Relaxed crystal structures

KBaSb (P-62m), relaxed in r2SCAN:
{"group": "P-62m", "cell": {"a": 9.027, "c": 5.228}, "sites": [["Ba", "3f", 0.5898, 0, 0], ["K", "3g", 0.2472, 0, 0.5], ["Sb", "1a", 0, 0, 0], ["Sb", "2d", "1/3", "2/3", 0.5]]}
